Relaxed structures from a DFT study of SiMe3(NMe2) adsorbed on hydroxylated bixbyite Y2O3(111), with 3.1 bridging OH per nm²

They can include metastable forms and reference structures, such as a clean host or a free molecule. Learned potentials proposed many of the starting structures, and made any amorphous part.

A slab (C5H27NO78SiY48), relaxed in r2SCAN+rVV10 with the first 49 atoms held:
160
Lattice="14.9658 0 0 -7.4829 12.9608 0 0 0 32" pbc="T T F"
H -1.825 3.313 5.002
H 5.525 9.718 5.001
H -3.696 12.884 5
H 0.259 6.599 5.153
H -1.896 9.438 5.152
H 1.629 9.884 5.155
O -1.912 3.443 5.949
O 5.454 9.578 5.948
O -3.539 12.895 5.947
O 0.044 6.606 6.089
O -1.782 9.615 6.089
O 1.737 9.692 6.09
O 3.625 6.319 6.573
O -3.821 6.657 6.573
O 0.195 12.936 6.573
O 10.947 0.073 6.771
O 9.253 3.142 6.771
O 2.075 3.438 6.77
O 5.58 3.372 6.772
O 7.615 6.438 6.772
O 9.425 9.44 6.77
Y -1.958 5.545 7.085
Y 3.656 8.487 7.086
Y -1.699 11.879 7.085
Y 3.739 2.058 7.239
Y 7.326 2.067 7.162
Y 11.31 2.204 7.24
Y 9.509 5.306 7.162
Y 5.612 5.577 7.162
Y 7.397 8.688 7.24
Y 1.765 5.472 7.426
Y -0.001 8.637 7.362
Y -3.624 8.691 7.426
Y 1.857 11.748 7.427
Y 0.221 2.395 7.503
Y -5.519 11.567 7.505
Y 5.295 11.95 7.504
O 1.839 0.818 7.775
O 13.335 1.179 7.775
O 7.274 10.954 7.776
O 5.481 0.798 8.087
O 11.531 4.343 8.086
O -0.264 4.528 8.118
O 5.435 7.81 8.087
O 3.69 10.464 8.118
O -3.429 10.92 8.118
O -1.657 7.545 8.301
O 1.773 7.75 8.301
O -0.12 10.617 8.302
O 7.578 2.31 9.314
O 5.707 5.24 9.308
O 9.172 5.388 9.31
O 11.022 1.925 9.483
O 3.639 2.442 9.475
O 7.781 8.581 9.474
O 2.045 5.16 9.64
O -4.038 8.607 9.641
O 1.991 12.154 9.65
O 0.231 2.147 9.731
O -5.736 11.684 9.735
O 5.506 12.078 9.73
Y 2.102 0.945 10.111
Y 13.094 1.341 10.103
Y 7.253 10.662 10.111
Y 5.618 1.341 10.187
Y 10.982 4.183 10.198
Y 5.838 7.418 10.185
Y 0.008 4.322 10.317
Y -3.743 10.79 10.324
Y 3.735 10.799 10.32
Y 7.492 4.309 10.377
Y 9.132 1.224 10.517
Y 3.973 4.442 10.48
Y 1.877 7.295 10.536
Y 9.345 7.294 10.48
Y -2.104 7.684 10.533
Y 0.227 10.934 10.534
O -0.223 6.487 10.908
O 1.976 9.52 10.91
O -1.754 9.906 10.909
O 4.027 0.022 11.011
O 12.935 3.469 10.993
O 5.494 9.456 11.008
O 7.185 0.058 11.193
O 11.316 6.191 11.184
O 3.943 6.703 11.188
O 5.774 3.23 11.382
O 9.274 3.391 11.431
O 7.388 6.335 11.386
O 13.187 0.857 12.337
O 1.642 1.105 12.35
O 7.621 10.977 12.35
O 0.276 4.12 12.524
O -4.049 10.659 12.532
O 3.784 11.129 12.523
O 9.527 0.821 12.622
O 3.428 4.285 12.581
O 9.477 7.847 12.575
O 0.191 10.639 12.849
O 1.638 7.464 12.857
O -1.837 7.802 12.857
Y -0.206 6.239 13.142
Y -1.976 10.012 13.146
Y -1.75 3.147 13.186
Y 2.182 9.665 13.152
Y 5.628 9.851 13.214
Y -3.867 12.9 13.218
Y 7.484 12.955 13.285
Y 3.649 6.431 13.422
Y -3.748 6.584 13.415
Y 0.077 12.896 13.417
Y 5.434 3.326 13.525
Y 7.635 6.577 13.53
Y 11.326 0.134 13.562
Y 1.947 3.08 13.573
Y 9.354 3.055 13.649
Y 9.178 9.725 13.573
O 7.311 2.176 13.903
O -2.067 5.184 13.853
O 9.383 5.286 13.911
O 5.706 5.492 13.927
O 4.014 8.569 13.874
O -1.953 12.138 13.886
O 3.803 1.966 14.101
O 11.384 2.303 14.093
O 7.284 8.673 14.102
O -0.054 2.028 14.559
O 5.747 11.9 14.563
O -5.699 11.982 14.563
O 1.875 5.211 14.7
O -3.917 8.713 14.699
O 2.046 11.907 14.686
H -0.311 2.031 15.485
H 5.855 11.698 15.496
H -5.576 12.181 15.495
H 1.791 5.338 15.648
H -3.757 8.695 15.646
H 1.975 11.747 15.631
H 11.802 5.148 15.774
H 7.193 3.688 15.97
H 7.931 1.462 16.183
H 12.091 2.158 16.242
N 9.167 3.135 16.439
H 8.242 5.03 16.442
H 10.366 5.997 16.408
H 9.636 1.078 16.494
C 7.991 3.99 16.654
C 11.192 5.331 16.667
C 8.814 1.745 16.763
C 11.928 2.428 17.291
Si 10.577 3.714 17.355
H -3.148 5.83 17.413
H 12.849 2.855 17.699
H 7.605 3.918 17.681
H 8.582 1.603 17.831
H 11.692 1.532 17.869
C 10.07 3.977 19.145
H 9.382 4.818 19.257
H 9.592 3.095 19.578
H 10.954 4.197 19.749

A slab (C5H27NO78SiY48), relaxed in r2SCAN+rVV10 with the first 49 atoms held:
160
Lattice="14.9658 0 0 -7.4829 12.9608 0 0 0 32" pbc="T T F"
H -1.825 3.313 5.002
H 5.525 9.718 5.001
H -3.696 12.884 5
H 0.259 6.599 5.153
H -1.896 9.438 5.152
H 1.629 9.884 5.155
O -1.912 3.443 5.949
O 5.454 9.578 5.948
O -3.539 12.895 5.947
O 0.044 6.606 6.089
O -1.782 9.615 6.089
O 1.737 9.692 6.09
O 3.625 6.319 6.573
O -3.821 6.657 6.573
O 0.195 12.936 6.573
O 10.947 0.073 6.771
O 9.253 3.142 6.771
O 2.075 3.438 6.77
O 5.58 3.372 6.772
O 7.615 6.438 6.772
O 9.425 9.44 6.77
Y -1.958 5.545 7.085
Y 3.656 8.487 7.086
Y -1.699 11.879 7.085
Y 3.739 2.058 7.239
Y 7.326 2.067 7.162
Y 11.31 2.204 7.24
Y 9.509 5.306 7.162
Y 5.612 5.577 7.162
Y 7.397 8.688 7.24
Y 1.765 5.472 7.426
Y -0.001 8.637 7.362
Y -3.624 8.691 7.426
Y 1.857 11.748 7.427
Y 0.221 2.395 7.503
Y -5.519 11.567 7.505
Y 5.295 11.95 7.504
O 1.839 0.818 7.775
O 13.335 1.179 7.775
O 7.274 10.954 7.776
O 5.481 0.798 8.087
O 11.531 4.343 8.086
O -0.264 4.528 8.118
O 5.435 7.81 8.087
O 3.69 10.464 8.118
O -3.429 10.92 8.118
O -1.657 7.545 8.301
O 1.773 7.75 8.301
O -0.12 10.617 8.302
O 7.566 2.318 9.305
O 5.695 5.241 9.307
O 9.17 5.392 9.303
O 11.028 1.929 9.474
O 3.638 2.442 9.478
O 7.775 8.583 9.474
O 2.043 5.155 9.643
O -4.033 8.613 9.647
O 1.992 12.152 9.641
O 0.23 2.147 9.733
O -5.73 11.678 9.74
O 5.503 12.082 9.733
Y 2.102 0.941 10.111
Y 13.095 1.345 10.108
Y 7.251 10.664 10.11
Y 5.614 1.344 10.187
Y 10.993 4.194 10.187
Y 5.833 7.422 10.188
Y 0.002 4.32 10.322
Y -3.726 10.786 10.344
Y 3.731 10.803 10.322
Y 7.478 4.319 10.357
Y 9.13 1.222 10.472
Y 3.969 4.44 10.488
Y 1.872 7.289 10.53
Y 9.342 7.295 10.47
Y -2.103 7.696 10.548
Y 0.222 10.942 10.539
O -0.23 6.485 10.911
O 1.97 9.516 10.902
O -1.737 9.907 10.939
O 4.026 0.021 11.012
O 12.93 3.473 11.007
O 5.484 9.46 11.008
O 7.188 0.072 11.182
O 11.316 6.192 11.18
O 3.94 6.701 11.189
O 5.781 3.23 11.394
O 9.271 3.397 11.386
O 7.38 6.328 11.385
O 13.191 0.873 12.344
O 7.611 10.987 12.343
O 1.647 1.107 12.351
O 0.272 4.119 12.53
O 3.76 11.132 12.533
O 9.541 0.843 12.565
O 3.431 4.284 12.59
O 9.456 7.837 12.554
O -4.017 10.652 12.569
O 1.637 7.455 12.842
O -1.845 7.805 12.875
O 0.225 10.683 12.861
Y -0.212 6.235 13.145
Y 2.177 9.64 13.131
Y -1.76 3.16 13.213
Y 5.617 9.858 13.213
Y -1.924 10.014 13.223
Y -3.865 12.9 13.215
Y -7.482 12.959 13.284
Y 3.651 6.428 13.422
Y -3.762 6.574 13.418
Y 0.101 12.935 13.412
Y 9.357 3.058 13.536
Y 5.446 3.331 13.545
Y 7.635 6.574 13.534
Y 11.323 0.161 13.555
Y 1.949 3.079 13.574
Y 9.165 9.713 13.556
O 7.349 2.203 13.925
O -2.072 5.197 13.879
O 9.38 5.262 13.916
O 5.701 5.498 13.926
O 4.004 8.569 13.88
O -1.939 12.175 13.885
O 3.809 1.968 14.109
O 11.355 2.322 14.091
O 7.265 8.67 14.083
O -0.049 2.032 14.565
O 5.742 11.907 14.557
O -5.702 11.979 14.562
O 1.863 5.224 14.699
O -4.083 8.596 14.713
O 2.049 12.102 14.738
H 0.681 8.525 15.086
H -0.287 2.041 15.495
H -1.486 7.327 15.505
H 0.794 10.265 15.487
H 5.845 11.7 15.49
H -5.604 12.169 15.499
H 1.781 5.347 15.649
H -3.868 8.703 15.639
H 2.054 12.048 15.696
C 0.437 9.294 15.837
N -1.014 9.329 16.043
H -1.143 12.579 15.996
H -3.693 10.976 16.15
C -1.454 7.97 16.392
H 0.99 9.015 16.747
H -2.459 7.971 16.816
C -0.761 12.181 16.942
H 0.329 12.165 16.927
H -0.789 7.509 17.136
C -3.391 10.714 17.166
Si -1.535 10.524 17.258
H -3.951 9.832 17.486
H -1.061 12.868 17.738
H -3.685 11.535 17.826
C -1.055 9.909 18.963
H 0.023 9.752 19.051
H -1.551 8.971 19.223
H -1.336 10.647 19.718

A slab (C5H27NO78SiY48), relaxed in r2SCAN+rVV10 with the first 49 atoms held:
160
Lattice="14.9658 0 0 -7.4829 12.9608 0 0 0 32" pbc="T T F"
H -1.825 3.313 5.002
H 5.525 9.718 5.001
H -3.696 12.884 5
H 0.259 6.599 5.153
H -1.896 9.438 5.152
H 1.629 9.884 5.155
O -1.912 3.443 5.949
O 5.454 9.578 5.948
O -3.539 12.895 5.947
O 0.044 6.606 6.089
O -1.782 9.615 6.089
O 1.737 9.692 6.09
O 3.625 6.319 6.573
O -3.821 6.657 6.573
O 0.195 12.936 6.573
O 10.947 0.073 6.771
O 9.253 3.142 6.771
O 2.075 3.438 6.77
O 5.58 3.372 6.772
O 7.615 6.438 6.772
O 9.425 9.44 6.77
Y -1.958 5.545 7.085
Y 3.656 8.487 7.086
Y -1.699 11.879 7.085
Y 3.739 2.058 7.239
Y 7.326 2.067 7.162
Y 11.31 2.204 7.24
Y 9.509 5.306 7.162
Y 5.612 5.577 7.162
Y 7.397 8.688 7.24
Y 1.765 5.472 7.426
Y -0.001 8.637 7.362
Y -3.624 8.691 7.426
Y 1.857 11.748 7.427
Y 0.221 2.395 7.503
Y -5.519 11.567 7.505
Y 5.295 11.95 7.504
O 1.839 0.818 7.775
O 13.335 1.179 7.775
O 7.274 10.954 7.776
O 5.481 0.798 8.087
O 11.531 4.343 8.086
O -0.264 4.528 8.118
O 5.435 7.81 8.087
O 3.69 10.464 8.118
O -3.429 10.92 8.118
O -1.657 7.545 8.301
O 1.773 7.75 8.301
O -0.12 10.617 8.302
O 7.571 2.317 9.308
O 5.71 5.244 9.31
O 9.173 5.403 9.314
O 11.028 1.926 9.475
O 3.64 2.444 9.474
O 7.784 8.578 9.483
O 2.045 5.156 9.641
O -4.043 8.604 9.65
O 1.988 12.148 9.641
O 0.229 2.148 9.733
O -5.735 11.686 9.731
O 5.504 12.083 9.732
Y 2.103 0.947 10.111
Y 13.094 1.343 10.111
Y 7.254 10.664 10.103
Y 5.619 1.343 10.185
Y 10.993 4.19 10.186
Y 5.849 7.415 10.199
Y 0.006 4.32 10.323
Y -3.741 10.792 10.32
Y 3.733 10.802 10.317
Y 7.485 4.329 10.377
Y 9.129 1.214 10.48
Y 3.973 4.442 10.481
Y 1.878 7.292 10.533
Y 9.337 7.292 10.517
Y -2.104 7.686 10.533
Y 0.222 10.934 10.537
O -0.222 6.485 10.908
O 1.973 9.52 10.909
O -1.754 9.907 10.911
O 4.026 0.026 11.008
O 12.93 3.472 11.011
O 5.49 9.463 10.994
O 7.186 0.059 11.189
O 11.32 6.189 11.193
O 3.942 6.701 11.185
O 5.783 3.227 11.387
O 9.279 3.381 11.381
O 7.388 6.331 11.432
O 13.185 0.864 12.35
O 7.627 10.987 12.338
O 1.645 1.108 12.35
O 0.273 4.121 12.532
O -4.051 10.669 12.523
O 3.773 11.135 12.524
O 9.538 0.822 12.581
O 3.428 4.28 12.576
O 9.488 7.835 12.622
O -1.83 7.802 12.849
O 1.642 7.464 12.857
O 0.195 10.642 12.857
Y -0.203 6.241 13.145
Y 2.179 9.658 13.142
Y -1.758 3.157 13.218
Y 5.629 9.867 13.187
Y -1.983 10.013 13.152
Y -3.867 12.906 13.213
Y 0.001 0 13.285
Y 3.652 6.42 13.416
Y -3.727 6.575 13.416
Y 0.085 12.901 13.422
Y 9.365 3.037 13.525
Y 5.449 3.321 13.531
Y 11.322 0.142 13.573
Y 1.951 3.082 13.574
Y 7.641 6.569 13.65
Y 9.183 9.738 13.561
O 7.352 2.191 13.927
O -2.056 5.195 13.887
O 9.423 5.238 13.901
O 5.693 5.48 13.916
O 4.024 8.574 13.857
O -1.949 12.148 13.874
O 3.81 1.968 14.102
O 11.359 2.306 14.101
O 7.276 8.703 14.093
O -0.048 2.03 14.563
O 5.75 11.895 14.56
O -5.7 11.983 14.563
O 1.895 5.208 14.701
O -3.854 8.777 14.686
O 2.028 11.976 14.7
H -0.283 2.038 15.495
H 5.874 11.671 15.487
H -5.579 12.175 15.497
H 1.826 5.353 15.649
H -3.678 8.798 15.631
H 1.961 11.839 15.648
H 4.63 7.664 15.802
H 8.165 4.367 15.973
H 9.748 6.087 16.184
H 7.105 9.392 16.25
H 6.483 4.629 16.447
N 7.688 6.358 16.444
H 4.599 6.004 16.452
H 9.258 7.766 16.487
C 7.514 4.915 16.659
C 4.783 7.052 16.699
C 9.075 6.726 16.763
C 6.966 9.114 17.3
Si 6.501 7.308 17.369
H 4.05 7.361 17.452
H 7.767 4.611 17.684
H 6.155 9.712 17.726
H 9.315 6.598 17.831
H 7.875 9.34 17.863
C 6.537 6.741 19.16
H 6.141 5.73 19.28
H 7.544 6.757 19.584
H 5.918 7.406 19.769

A slab (C5H27NO78SiY48), relaxed in r2SCAN+rVV10 with the first 49 atoms held:
160
Lattice="14.9658 0 0 -7.4829 12.9608 0 0 0 32" pbc="T T F"
H -1.825 3.313 5.002
H 5.525 9.718 5.001
H -3.696 12.884 5
H 0.259 6.599 5.153
H -1.896 9.438 5.152
H 1.629 9.884 5.155
O -1.912 3.443 5.949
O 5.454 9.578 5.948
O -3.539 12.895 5.947
O 0.044 6.606 6.089
O -1.782 9.615 6.089
O 1.737 9.692 6.09
O 3.625 6.319 6.573
O -3.821 6.657 6.573
O 0.195 12.936 6.573
O 10.947 0.073 6.771
O 9.253 3.142 6.771
O 2.075 3.438 6.77
O 5.58 3.372 6.772
O 7.615 6.438 6.772
O 9.425 9.44 6.77
Y -1.958 5.545 7.085
Y 3.656 8.487 7.086
Y -1.699 11.879 7.085
Y 3.739 2.058 7.239
Y 7.326 2.067 7.162
Y 11.31 2.204 7.24
Y 9.509 5.306 7.162
Y 5.612 5.577 7.162
Y 7.397 8.688 7.24
Y 1.765 5.472 7.426
Y -0.001 8.637 7.362
Y -3.624 8.691 7.426
Y 1.857 11.748 7.427
Y 0.221 2.395 7.503
Y -5.519 11.567 7.505
Y 5.295 11.95 7.504
O 1.839 0.818 7.775
O 13.335 1.179 7.775
O 7.274 10.954 7.776
O 5.481 0.798 8.087
O 11.531 4.343 8.086
O -0.264 4.528 8.118
O 5.435 7.81 8.087
O 3.69 10.464 8.118
O -3.429 10.92 8.118
O -1.657 7.545 8.301
O 1.773 7.75 8.301
O -0.12 10.617 8.302
O 7.572 2.312 9.309
O 5.702 5.242 9.309
O 9.173 5.395 9.309
O 11.025 1.927 9.478
O 3.64 2.443 9.48
O 7.78 8.579 9.478
O 2.046 5.157 9.644
O -4.039 8.606 9.644
O 1.989 12.149 9.643
O 0.229 2.149 9.732
O -5.736 11.684 9.733
O 5.504 12.081 9.733
Y 2.1 0.945 10.115
Y 13.093 1.344 10.11
Y 7.252 10.663 10.11
Y 5.615 1.341 10.189
Y 10.992 4.188 10.188
Y 5.838 7.421 10.189
Y 0.005 4.321 10.323
Y -3.744 10.791 10.324
Y 3.732 10.799 10.321
Y 7.483 4.315 10.36
Y 9.131 1.213 10.491
Y 3.972 4.441 10.49
Y 1.876 7.292 10.536
Y 9.345 7.294 10.488
Y -2.104 7.684 10.537
Y 0.224 10.934 10.535
O -0.225 6.486 10.911
O 1.97 9.517 10.908
O -1.754 9.907 10.91
O 4.025 0.021 11.011
O 12.931 3.474 11.006
O 5.489 9.46 11.006
O 7.185 0.059 11.19
O 11.316 6.189 11.19
O 3.944 6.704 11.193
O 5.785 3.229 11.395
O 9.274 3.39 11.395
O 7.388 6.33 11.394
O 13.184 0.873 12.341
O 7.629 10.972 12.344
O 1.642 1.104 12.354
O 0.273 4.121 12.53
O -4.05 10.656 12.532
O 3.76 11.127 12.523
O 9.535 0.825 12.59
O 3.435 4.286 12.589
O 9.474 7.836 12.588
O 1.641 7.462 12.857
O -1.839 7.804 12.858
O 0.194 10.643 12.855
Y -0.207 6.238 13.148
Y 2.176 9.658 13.147
Y -1.974 10.016 13.146
Y -1.76 3.153 13.213
Y 5.625 9.866 13.21
Y -3.872 12.902 13.218
Y 7.469 12.947 13.295
Y 3.653 6.431 13.426
Y -3.74 6.574 13.425
Y 0.085 12.905 13.422
Y 9.359 3.043 13.546
Y 5.45 3.328 13.547
Y 7.643 6.568 13.543
Y 11.332 0.133 13.575
Y 1.95 3.077 13.571
Y 9.176 9.724 13.571
O 7.349 2.19 13.929
O -2.066 5.194 13.876
O 9.391 5.26 13.928
O 5.707 5.498 13.932
O 4.013 8.575 13.898
O -1.95 12.146 13.877
O 3.811 1.967 14.099
O 11.36 2.306 14.103
O 7.277 8.668 14.108
O 5.746 11.894 14.509
O -0.054 2.032 14.563
O -5.698 11.977 14.567
O 1.879 5.213 14.702
O -3.919 8.711 14.707
O 2.022 11.966 14.7
H -0.279 2.045 15.498
H 5.791 11.636 15.463
H -5.574 12.174 15.5
H 1.936 11.838 15.648
H 1.792 5.334 15.651
H -3.761 8.726 15.654
H 4.499 9.535 16.261
H 12.156 1.036 16.401
H 6.907 9.409 16.408
H 0.233 0.298 16.806
H 3.642 10.88 17.02
C 4.502 10.215 17.122
H 7.823 10.685 17.218
N 5.74 10.992 17.159
C 6.899 10.105 17.254
H 10.926 0.2 17.355
C 11.916 0.661 17.401
C -0.057 0.302 17.861
H 11.82 1.539 18.046
H 4.365 9.611 18.032
Si 5.742 12.479 18.083
H -0.077 1.342 18.198
H 6.898 9.519 18.186
H -6.756 12.755 18.427
C 5.412 12.161 19.898
H 4.418 11.736 20.051
H 6.139 11.463 20.32
H 12.948 0.124 20.48
